Relaxed structures from a DFT study of interstitial O near the interface of amorphous HfO2 on amorphous InGaZn4O7

They can include metastable forms and reference structures, such as a clean host or a free molecule. Learned potentials proposed many of the starting structures, and made any amorphous part.

A periodic cell (Ga11Hf40In11O158Zn44), relaxed in HSE06:
264
Lattice="11 0 0 0 11 0 0 0 26.5684" pbc="T T T"
O 4.389 8.606 0.131
O 10.953 7.109 0.55
O 2.945 6.468 0.654
In 1.484 2.506 0.836
O 6.773 8.948 0.905
O 9.712 9.489 0.882
Zn 0.153 10.781 1.04
Zn 7.348 7.084 1.099
O 6.165 5.533 1.311
Zn 5.913 1.772 1.419
Zn 2.857 8.355 1.442
O 1.864 9.958 1.45
O 1.292 4.46 1.452
O 5.171 10.959 1.517
In 7.979 10.487 1.573
O 10.878 1.57 2.01
Zn 4.422 6.019 1.969
Zn 3.323 0.049 2.143
Zn 10.167 7.911 2.177
O 7.83 1.409 2.288
O 2.637 1.854 2.452
Zn 5.531 9.116 2.487
O 5.428 3.202 2.601
O 8.912 4.1 2.665
Zn 6.935 4.356 2.675
Ga 9.314 2.339 2.751
O 8.434 7.218 2.773
O 4.219 7.789 2.875
Zn 1.48 5.151 3.197
O 3.46 5.391 3.596
O 7.041 9.926 3.562
Zn 0.998 1.82 3.703
In 3.742 3.191 3.715
O 0.118 6.475 3.657
O 10.264 9.144 3.912
O 3.96 10.56 4.003
In 9.058 5.678 4.107
Zn 5.761 0.175 4.389
O 1.734 3.502 4.417
Zn 8.209 8.649 4.415
O 9.967 1.853 4.488
O 7.111 4.857 4.6
Ga 3.603 7.011 4.608
O 2.179 8.325 4.574
Zn 10.139 10.918 4.712
Ga 0.398 7.921 4.771
O 5.01 2.038 5.021
O 1.269 0.28 5.082
Ga 2.723 10 5.164
Zn 6.356 3.337 5.418
O 8.287 7.166 5.649
O 5.044 7.368 5.688
O 10.05 4.929 5.847
Zn 1.054 4.654 5.893
Zn 6.523 6.131 6.044
Zn 9.578 3.031 6.077
O 8.882 10.385 6.084
O 2.387 6.057 6.226
O 5.981 10.806 6.379
Ga 1.188 1.317 6.637
O 0.079 7.91 6.574
O 7.77 2.383 6.702
Zn 4.675 1.291 6.76
O 5.37 4.488 6.832
Zn 5.3 8.929 6.816
Ga 7.66 0.464 6.917
O 0.474 2.965 6.916
O 3.253 9.467 6.886
In 9.465 6.542 7.299
Zn 10.159 9.541 7.343
O 2.856 1.096 7.389
Zn 3.728 5.284 7.471
Zn 1.989 7.621 7.557
O 0.094 0.27 7.688
O 7.647 5.516 7.956
In 6.64 3.635 8.312
O 6.267 8.298 8.399
O 5.259 2.021 8.487
Ga 2.648 10.411 8.482
O 7.664 0.209 8.721
Zn 0.665 3.892 8.705
O 10.7 5.58 8.713
O 9.353 8.383 8.734
O 3.486 6.842 8.78
O 2.622 4.129 8.891
O 1.44 9.045 8.868
Zn 3.282 2.315 9.144
Ga 0.236 0.928 9.412
Zn 5.729 0.481 9.565
In 6.726 6.455 9.569
O 4.179 10.209 9.61
Zn 4.547 8.276 9.655
O 2.019 0.731 9.788
O 10.716 2.603 9.805
In 7.663 9.324 9.815
O 5.364 4.877 9.97
O 7.432 3.1 10.285
In 10.864 8.951 10.258
Zn 8.298 1.321 10.388
In 3.34 5.511 10.447
Ga 10.255 5.918 10.432
O 10.074 10.921 10.36
O 8.416 6.115 10.85
O 6.206 8.008 10.894
O 4.02 2.014 10.963
O 6.905 0.026 11.083
Zn 5.593 3.186 11.057
O 0.42 7.158 11.117
In 3.322 0.002 11.531
O 8.963 8.915 11.486
Zn 8.392 4.253 11.596
O 3.728 7.327 11.582
O 10.391 4.562 11.694
Zn 10.787 2.649 11.765
O 1.566 9.901 11.968
O 2.312 4.688 12.077
Zn 2.009 8.03 12.09
Zn 9.45 10.669 12.244
O 9.072 1.648 12.299
Zn 2.832 2.746 12.405
Zn 8.332 7.406 12.494
Ga 5.189 8.017 12.551
O 4.748 9.816 12.606
O 5.138 3.547 12.926
Zn 6.408 10.838 12.942
O 1.055 1.914 12.98
O 4.958 4.975 13.085
Zn 0.393 5.576 13.055
O 6.614 7.199 13.44
O 3.701 0.989 13.481
O 8.109 4.146 13.529
O 1.487 7.143 13.732
Zn 1.07 10.938 13.7
Zn 3.14 5.18 13.819
O 6.562 1.588 13.903
Ga 8.251 2.324 13.865
O 9.621 6.678 13.854
O 10.216 10.03 13.888
Zn 6.576 5.258 14.02
Zn 10.774 8.183 14.308
O 7.164 9.682 14.345
O 2.962 3.268 14.432
O 10.919 4.314 14.648
Zn 4.086 10.292 14.581
Hf 4.798 2.217 14.737
O 4.503 8.184 14.666
O 2.2 9.797 14.922
Hf 1.129 2.739 14.985
O 9.305 1.595 15.189
Hf 9.309 5.323 15.402
Hf 2.583 7.791 15.432
Hf 8.762 10.408 15.388
Hf 6.543 7.937 15.516
O 0.963 0.912 15.61
O 2.946 5.821 15.621
O 7.324 5.999 15.654
O 5.107 3.824 16.009
O 4.75 0.681 16.059
O 0.629 8.009 16.116
O 8.508 8.407 16.103
O 8.202 3.832 16.235
O 7.56 0.506 16.6
O 10.255 10.068 16.649
O 1.82 3.33 16.825
Hf 1.313 10.328 16.875
O 5.376 6.579 17.02
O 5.867 9.13 17.007
Hf 8.745 2.131 17.227
Hf 3.359 4.654 17.217
O 9.854 6.083 17.161
O 2.902 8.775 17.212
Hf 6.587 4.751 17.375
Hf 10.105 8.099 17.465
Hf 5.858 0.087 17.695
O 1.94 0.736 18.093
O 10.249 3.556 18.055
Hf 4.488 7.929 18.198
O 10.136 1.08 18.322
O 7.245 2.874 18.327
O 3.023 6.252 18.436
Hf 0.897 2.333 18.524
O 4.901 4.251 18.512
O 0.345 9.414 18.642
O 7.682 5.824 18.745
O 8.757 8.678 18.926
O 4.743 9.883 18.984
O 7.476 0.272 19.057
O 5.093 1.492 19.227
O 2.331 3.825 19.208
Hf 9.546 5.119 19.213
O 0.334 6.888 19.38
Hf 9.354 10.625 19.581
O 5.636 7.436 19.853
Hf 4.188 3.228 20.112
Hf 1.846 5.689 20.143
Hf 7.202 1.985 20.327
Hf 7.664 7.706 20.311
O 8.652 3.633 20.378
Hf 1.059 8.769 20.385
O 0.629 2.01 20.526
O 2.396 10.315 20.583
Hf 4.354 10.968 20.573
O 10.936 4.681 20.741
O 2.725 7.574 20.735
O 8.979 1.128 20.862
O 8.978 6.409 20.94
O 5.899 3.414 21.118
O 10.87 10.338 21.057
O 3.332 1.669 21.188
O 3.564 4.967 21.228
O 8.354 9.518 21.296
O 6.151 0.525 21.451
Hf 10.009 2.741 21.579
Hf 4.697 7.386 21.696
Hf 1.578 0.722 21.848
O 4.714 9.445 21.91
O 10.955 7.975 22.073
O 6.714 7.991 22.172
O 1.396 5.908 22.343
Hf 10.212 5.898 22.485
O 7.851 2.535 22.674
O 5.761 5.886 22.651
Hf 6.597 10.043 22.728
Hf 9.897 9.858 22.862
O 10.837 1.149 22.951
O 1.72 3.217 22.954
Hf 6.541 4.066 22.98
O 1.599 9.721 23.016
O 10.296 3.941 23.204
Hf 2.936 4.641 23.165
O 8.279 5.485 23.445
O 3.582 7.271 23.385
Hf 1.556 7.701 23.446
O 4.622 3.473 23.637
O 8.289 10.879 23.568
O 2.377 0.969 23.784
O 8.847 8.259 23.788
Hf 7.112 7.075 24.103
O 5.733 0.587 24.237
Hf 0.529 2.458 24.496
O 10.972 6.725 24.477
O 6.069 8.889 24.507
Hf 7.755 1.498 24.656
O 10.773 9.681 24.763
Hf 4.064 1.866 24.854
Zn 9.134 4.133 24.898
O 2.463 5.663 24.867
O 7.177 3.568 24.97
Hf 1.839 10.42 25.007
O 9.537 2.095 25.114
O 5.601 6.115 25.258
O 2.149 8.402 25.268
Hf 3.905 7.148 25.48
O 2.398 2.903 25.574
Hf 9.857 8.093 25.645
O 10.985 4.103 25.73
O 3.668 0.016 25.761
O 8.2 6.989 25.908
O 0.822 0.885 26.044
Hf 5.561 10.17 26.067
O 7.282 0.376 26.316
Zn 5.897 4.39 26.258
O 5.104 2.591 26.379
Hf 1.088 5.637 26.397

A periodic cell (Ga11Hf40In11O158Zn44, charge -1, net moment 1 μB), relaxed in HSE06:
264
Lattice="11 0 0 0 11 0 0 0 26.5684" pbc="T T T"
O 4.404 8.595 0.133
O 10.948 7.109 0.553
O 2.944 6.476 0.661
In 1.46 2.52 0.831
O 6.777 8.956 0.917
O 9.713 9.495 0.872
Zn 0.153 10.79 1.041
Zn 7.341 7.089 1.101
O 6.159 5.541 1.315
Zn 5.902 1.775 1.422
Zn 2.862 8.369 1.435
O 1.868 9.97 1.448
O 1.279 4.477 1.453
O 5.156 10.964 1.503
In 7.983 10.499 1.571
O 10.857 1.589 2.007
Zn 4.423 6.045 1.981
Zn 3.315 0.074 2.149
Zn 10.158 7.919 2.177
O 7.823 1.43 2.266
O 2.614 1.874 2.457
Zn 5.527 9.147 2.491
O 5.394 3.217 2.578
O 8.874 4.13 2.688
Zn 6.895 4.37 2.711
Ga 9.295 2.372 2.751
O 8.419 7.248 2.777
O 4.216 7.821 2.886
Zn 1.476 5.198 3.184
O 3.455 5.428 3.603
O 7.022 9.97 3.568
Zn 0.975 1.861 3.709
In 3.727 3.219 3.719
O 0.106 6.518 3.658
O 10.24 9.187 3.906
O 3.944 10.622 4.018
In 9.017 5.72 4.123
Zn 5.749 0.212 4.425
O 1.715 3.55 4.398
Zn 8.194 8.702 4.429
O 9.947 1.903 4.487
O 7.064 4.905 4.626
Ga 3.587 7.052 4.623
O 2.167 8.384 4.573
Zn 10.111 10.966 4.701
Ga 0.386 7.972 4.765
O 4.999 2.098 5.035
O 1.225 0.316 5.096
Ga 2.704 10.059 5.176
Zn 6.352 3.385 5.504
O 8.262 7.221 5.655
O 5.023 7.411 5.716
Zn 1.022 4.715 5.857
O 10.015 4.989 5.855
Zn 9.539 3.085 6.093
Zn 6.502 6.177 6.102
O 8.842 10.448 6.069
O 2.359 6.122 6.194
O 5.965 10.867 6.414
O 0.063 7.979 6.567
Ga 1.128 1.363 6.654
O 7.744 2.442 6.709
Zn 4.63 1.349 6.765
Ga 7.649 0.541 6.942
O 0.454 3.034 6.877
O 5.312 4.537 6.879
Zn 5.287 8.975 6.853
O 3.255 9.516 6.887
In 9.42 6.609 7.316
Zn 10.132 9.616 7.312
O 2.804 1.128 7.36
Zn 3.681 5.383 7.469
Zn 1.974 7.736 7.531
O 0.015 0.355 7.722
O 7.566 5.62 7.978
In 6.482 3.752 8.447
O 5.145 2.076 8.501
O 6.238 8.374 8.459
Ga 2.667 10.507 8.477
Zn 0.655 3.996 8.646
O 10.669 5.671 8.714
O 3.441 6.964 8.749
O 9.311 8.466 8.693
O 7.689 0.312 8.751
O 1.419 9.18 8.828
O 2.605 4.232 8.914
Zn 3.276 2.429 9.236
Ga 0.231 0.969 9.458
Zn 5.748 0.61 9.583
O 4.186 10.303 9.619
O 10.782 2.681 9.727
In 6.747 6.544 9.669
Zn 4.548 8.359 9.706
O 2.047 0.844 9.8
In 7.64 9.425 9.854
O 5.298 5.048 10.074
In 10.83 8.98 10.174
O 7.197 3.19 10.332
In 3.281 5.676 10.424
Zn 8.193 1.44 10.498
Ga 10.293 6.007 10.464
O 10.136 10.958 10.492
O 8.44 6.067 10.883
O 0.538 7.253 11.009
O 6.224 8.132 10.972
O 6.86 0.081 11.092
O 4.003 2.174 11.111
Zn 5.53 3.454 11.41
O 8.97 8.825 11.435
In 3.363 0.082 11.508
O 3.746 7.495 11.552
Zn 10.879 2.777 11.658
Zn 8.51 4.216 11.678
O 10.59 4.705 11.694
O 9.041 2.312 12.009
O 1.659 10.011 12.011
O 2.475 4.809 12.149
Zn 2.006 8.134 12.117
Zn 9.572 10.479 12.315
Zn 2.67 2.826 12.379
Zn 8.273 7.367 12.528
Ga 5.183 8.129 12.637
O 4.772 10 12.74
O 0.984 1.983 12.97
Zn 6.584 10.955 13.044
Zn 0.706 5.506 13.055
O 5.108 4.088 13.236
O 6.501 7.009 13.384
O 8.525 0.378 13.612
O 3.635 1.002 13.562
O 8.233 4.174 13.668
O 1.549 7.174 13.725
O 6.507 1.881 13.792
Ga 8.408 2.247 13.804
Zn 1.117 10.769 13.774
Zn 3.477 4.977 13.861
O 9.474 6.649 13.912
O 10.39 9.726 13.936
Zn 6.541 5.105 13.952
O 2.918 3.037 14.392
Zn 10.806 7.931 14.356
O 6.983 9.448 14.382
O 4.485 8.09 14.618
O 0.133 4.534 14.663
Zn 4.203 10.212 14.737
Hf 4.857 2.32 14.775
Hf 0.886 2.655 14.991
O 2.319 9.706 15.001
O 9.727 2.283 15.26
Hf 9.294 5.163 15.309
Hf 8.726 10.172 15.266
O 0.975 0.767 15.536
Hf 2.592 7.678 15.466
Hf 6.489 7.788 15.516
O 3.029 5.696 15.563
O 7.236 5.888 15.637
O 4.884 0.674 16
O 5.03 3.789 16.13
O 8.459 8.268 16.111
O 0.668 7.903 16.182
O 7.721 0.542 16.419
O 8.116 3.864 16.391
O 10.216 9.978 16.618
O 1.776 3.241 16.784
Hf 1.282 10.235 16.856
O 5.352 6.571 17.048
O 5.869 9.098 16.986
Hf 8.812 2.142 17.201
Hf 3.319 4.565 17.24
O 9.801 6.004 17.164
O 2.899 8.708 17.256
Hf 6.581 4.771 17.424
Hf 10.055 8.01 17.429
Hf 5.961 0.05 17.648
O 1.946 0.652 18.055
O 10.283 3.512 18.124
Hf 4.487 7.931 18.217
O 10.192 1.025 18.286
O 7.269 2.796 18.358
O 2.975 6.191 18.4
Hf 0.927 2.259 18.514
O 4.887 4.245 18.562
O 0.293 9.364 18.653
O 7.671 5.832 18.818
O 8.755 8.62 18.925
O 4.794 9.889 18.941
O 7.537 0.21 18.966
O 5.123 1.459 19.211
O 2.348 3.758 19.192
Hf 9.57 5.101 19.202
O 0.337 6.83 19.402
Hf 9.41 10.566 19.529
O 5.636 7.415 19.861
Hf 4.215 3.184 20.123
Hf 1.866 5.639 20.124
Hf 7.23 1.95 20.284
Hf 7.675 7.643 20.301
O 8.653 3.621 20.405
Hf 1.071 8.715 20.362
O 0.661 1.959 20.527
Hf 4.378 10.934 20.543
O 2.418 10.259 20.553
O 10.96 4.636 20.745
O 2.762 7.532 20.684
O 9.009 1.091 20.804
O 9.013 6.379 20.958
O 5.927 3.358 21.126
O 10.901 10.299 21.05
O 3.35 1.611 21.191
O 3.579 4.931 21.218
O 8.381 9.482 21.29
O 6.19 0.468 21.405
Hf 10.028 2.701 21.556
Hf 4.707 7.362 21.693
Hf 1.597 0.656 21.835
O 4.727 9.417 21.898
O 10.977 7.958 22.08
O 6.728 7.96 22.17
O 1.418 5.902 22.342
Hf 10.247 5.852 22.474
O 5.773 5.852 22.647
O 7.882 2.491 22.688
Hf 6.614 10.012 22.71
Hf 9.892 9.828 22.832
O 10.855 1.117 22.936
O 1.76 3.233 22.974
Hf 6.576 4.032 22.972
O 1.664 9.698 23.017
O 10.319 3.898 23.195
Hf 2.978 4.65 23.168
O 3.585 7.242 23.382
O 8.299 5.454 23.452
Hf 1.558 7.688 23.46
O 4.649 3.455 23.634
O 8.299 10.848 23.564
O 2.359 0.969 23.787
O 8.852 8.236 23.787
Hf 7.125 7.048 24.097
O 5.746 0.568 24.221
Hf 0.559 2.434 24.475
O 10.982 6.699 24.492
O 6.072 8.863 24.503
Hf 7.776 1.477 24.645
O 10.797 9.645 24.733
Hf 4.073 1.855 24.845
Zn 9.158 4.098 24.891
O 2.481 5.647 24.882
O 7.194 3.546 24.971
Hf 1.85 10.407 25.008
O 9.559 2.069 25.108
O 5.607 6.096 25.256
O 2.161 8.385 25.281
Hf 3.918 7.137 25.483
O 2.416 2.876 25.587
Hf 9.859 8.084 25.64
O 0.01 4.079 25.731
O 3.683 10.995 25.738
O 8.198 6.987 25.912
O 0.827 0.867 26.044
Hf 5.573 10.158 26.055
O 7.292 0.355 26.305
Zn 5.91 4.378 26.26
O 5.119 2.577 26.365
Hf 1.087 5.641 26.389

A periodic cell (Ga11Hf40In11O158Zn44, charge -1, net moment 1 μB), relaxed in HSE06:
264
Lattice="11 0 0 0 11 0 0 0 26.5684" pbc="T T T"
O 4.406 8.586 0.134
O 10.949 7.101 0.55
O 2.948 6.467 0.665
In 1.481 2.506 0.832
O 6.779 8.946 0.923
O 9.721 9.487 0.867
Zn 0.163 10.78 1.04
Zn 7.351 7.079 1.11
O 6.172 5.529 1.318
Zn 5.914 1.763 1.417
Zn 2.874 8.36 1.449
O 1.285 4.463 1.45
O 1.878 9.96 1.451
O 5.164 10.954 1.504
In 7.99 10.486 1.575
O 10.871 1.581 1.99
Zn 4.437 6.035 1.983
Zn 3.325 0.063 2.156
Zn 10.165 7.91 2.18
O 7.837 1.418 2.261
O 2.63 1.864 2.459
Zn 5.541 9.139 2.511
O 5.394 3.208 2.557
Ga 9.311 2.357 2.748
O 8.879 4.112 2.696
Zn 6.897 4.349 2.728
O 8.429 7.239 2.778
O 4.23 7.809 2.892
Zn 1.491 5.183 3.181
O 3.469 5.415 3.601
O 7.035 9.966 3.577
Zn 0.991 1.85 3.702
In 3.75 3.212 3.729
O 0.12 6.501 3.656
O 10.263 9.17 3.9
O 3.964 10.609 4.021
In 9.018 5.71 4.123
Zn 5.764 0.224 4.426
O 1.734 3.536 4.395
O 9.991 1.877 4.471
Zn 8.217 8.72 4.469
O 7.067 4.889 4.636
Ga 3.596 7.032 4.633
O 2.181 8.371 4.567
Zn 10.141 10.945 4.706
Ga 0.403 7.952 4.763
O 5.026 2.101 5.038
O 1.245 0.3 5.094
Ga 2.719 10.044 5.175
Zn 6.406 3.365 5.57
O 8.277 7.207 5.657
O 5.033 7.391 5.728
Zn 1.04 4.707 5.847
O 10.033 4.973 5.846
Zn 9.57 3.064 6.082
Zn 6.516 6.154 6.113
O 8.861 10.382 6.056
O 2.373 6.113 6.186
O 5.973 10.86 6.415
Ga 1.147 1.359 6.643
O 7.808 2.369 6.617
O 0.078 7.958 6.568
Zn 4.646 1.359 6.766
Zn 5.293 8.973 6.835
Ga 7.68 0.513 6.909
O 0.488 3.034 6.876
O 5.309 4.521 6.896
O 3.257 9.496 6.888
In 9.435 6.579 7.309
Zn 10.165 9.595 7.329
O 2.818 1.109 7.354
Zn 3.692 5.41 7.477
Zn 1.959 7.731 7.544
O 0.002 0.371 7.703
O 7.585 5.607 7.976
O 5.137 2.07 8.518
O 6.25 8.41 8.45
Ga 2.669 10.502 8.465
In 6.334 3.837 8.602
Zn 0.69 3.997 8.643
O 7.707 0.317 8.73
O 10.705 5.674 8.708
O 9.325 8.461 8.718
O 3.401 6.975 8.76
O 1.387 9.208 8.817
O 2.637 4.215 8.943
Zn 3.291 2.413 9.273
Ga 0.23 0.98 9.437
Zn 5.754 0.572 9.539
In 6.801 6.616 9.637
O 4.176 10.291 9.617
O 10.784 2.692 9.715
Zn 4.55 8.346 9.688
O 2.045 0.85 9.798
In 7.665 9.45 9.85
O 5.339 5.174 9.976
In 10.837 9.005 10.212
Zn 8.229 1.445 10.448
O 7.148 3.165 10.423
In 3.35 5.646 10.439
Ga 10.308 6.013 10.451
O 10.126 10.989 10.49
O 8.459 6.091 10.874
O 0.521 7.265 11.034
O 6.23 8.176 10.967
O 6.865 0.107 11.07
O 4.017 2.112 11.161
In 3.337 0.056 11.503
O 8.968 8.866 11.457
Zn 10.895 2.787 11.645
O 3.755 7.479 11.56
Zn 8.502 4.229 11.657
O 10.578 4.707 11.688
Zn 5.721 2.954 11.785
O 9.062 2.304 11.993
O 1.63 9.987 12.002
Zn 2.014 8.109 12.113
O 2.465 4.808 12.152
Zn 9.55 10.534 12.323
Zn 2.667 2.836 12.379
Zn 8.282 7.381 12.519
Ga 5.187 8.13 12.622
O 4.754 9.994 12.735
O 0.985 1.983 12.969
Zn 0.682 5.518 13.05
Zn 6.568 10.914 13.008
O 5.074 4.109 13.296
O 6.508 7.029 13.378
O 8.465 0.406 13.627
O 3.602 0.971 13.586
O 6.405 1.925 13.55
O 8.204 4.169 13.65
O 1.536 7.177 13.732
Ga 8.413 2.262 13.769
Zn 1.115 10.773 13.771
Zn 3.439 4.996 13.87
Zn 6.525 5.136 13.936
O 9.472 6.652 13.91
O 10.363 9.759 13.939
Zn 10.793 7.956 14.344
O 2.908 3.03 14.405
O 6.963 9.46 14.383
O 4.474 8.088 14.621
O 0.119 4.534 14.656
Zn 4.202 10.207 14.742
Hf 4.819 2.342 14.767
Hf 0.872 2.658 14.993
O 2.31 9.713 15.004
O 9.712 2.292 15.244
Hf 9.281 5.167 15.307
Hf 8.707 10.182 15.273
O 0.953 0.769 15.536
Hf 2.581 7.684 15.47
Hf 6.476 7.794 15.516
O 3.009 5.701 15.581
O 7.226 5.894 15.631
O 4.913 0.688 15.971
O 8.445 8.276 16.106
O 5.013 3.772 16.151
O 0.651 7.927 16.175
O 7.703 0.569 16.404
O 8.094 3.861 16.374
O 10.191 9.989 16.629
O 1.762 3.244 16.785
Hf 1.264 10.239 16.856
O 5.347 6.577 17.048
O 5.857 9.109 16.982
O 9.791 6.008 17.149
Hf 8.804 2.151 17.199
Hf 3.308 4.566 17.254
O 2.887 8.71 17.26
Hf 6.573 4.776 17.426
Hf 10.04 8.013 17.426
Hf 5.952 0.062 17.65
O 1.939 0.655 18.048
O 10.274 3.52 18.115
Hf 4.481 7.935 18.218
O 10.186 1.032 18.284
O 7.267 2.807 18.36
O 2.973 6.196 18.41
Hf 0.917 2.261 18.513
O 4.884 4.258 18.572
O 0.282 9.364 18.652
O 7.669 5.832 18.813
O 8.744 8.621 18.921
O 4.787 9.895 18.938
O 7.536 0.216 18.951
O 5.119 1.462 19.205
O 2.344 3.761 19.189
Hf 9.567 5.105 19.205
O 0.327 6.825 19.395
Hf 9.407 10.566 19.525
O 5.631 7.42 19.861
Hf 4.213 3.189 20.128
Hf 1.858 5.638 20.132
Hf 7.229 1.953 20.285
Hf 7.671 7.647 20.306
O 8.652 3.623 20.405
Hf 1.067 8.717 20.362
O 0.657 1.96 20.525
O 2.413 10.26 20.546
Hf 4.374 10.935 20.543
O 10.957 4.635 20.745
O 2.751 7.531 20.695
O 9.006 1.091 20.798
O 9.007 6.38 20.959
O 10.898 10.3 21.048
O 5.926 3.357 21.126
O 3.348 1.611 21.187
O 3.573 4.928 21.221
O 8.38 9.482 21.284
O 6.189 0.466 21.397
Hf 10.025 2.701 21.559
Hf 4.706 7.362 21.696
Hf 1.594 0.656 21.834
O 4.721 9.419 21.899
O 10.976 7.955 22.074
O 6.723 7.965 22.173
O 1.414 5.894 22.344
Hf 10.24 5.853 22.481
O 5.778 5.851 22.639
O 7.881 2.49 22.683
Hf 6.607 10.017 22.715
Hf 9.891 9.823 22.832
O 10.854 1.115 22.935
O 1.756 3.225 22.972
Hf 6.577 4.032 22.975
O 1.664 9.693 23.009
O 10.316 3.898 23.195
Hf 2.974 4.642 23.171
O 3.585 7.229 23.383
O 8.298 5.452 23.454
Hf 1.559 7.684 23.455
O 4.649 3.452 23.63
O 8.299 10.846 23.56
O 2.366 0.961 23.78
O 8.854 8.231 23.783
Hf 7.124 7.048 24.099
O 5.75 0.561 24.211
Hf 0.559 2.427 24.479
O 10.981 6.696 24.486
O 6.073 8.86 24.504
Hf 7.776 1.471 24.648
O 10.8 9.638 24.727
Hf 4.079 1.847 24.841
Zn 9.161 4.094 24.894
O 2.481 5.638 24.885
O 7.199 3.542 24.971
Hf 1.856 10.4 25.002
O 9.56 2.062 25.107
O 5.608 6.088 25.254
O 2.164 8.379 25.274
Hf 3.917 7.127 25.487
O 2.422 2.868 25.583
Hf 9.862 8.081 25.641
O 0.012 4.074 25.727
O 3.688 10.988 25.734
O 8.199 6.988 25.912
O 0.835 0.858 26.036
Hf 5.575 10.147 26.064
O 7.296 0.345 26.303
Zn 5.918 4.371 26.268
O 5.131 2.563 26.355
Hf 1.09 5.631 26.394
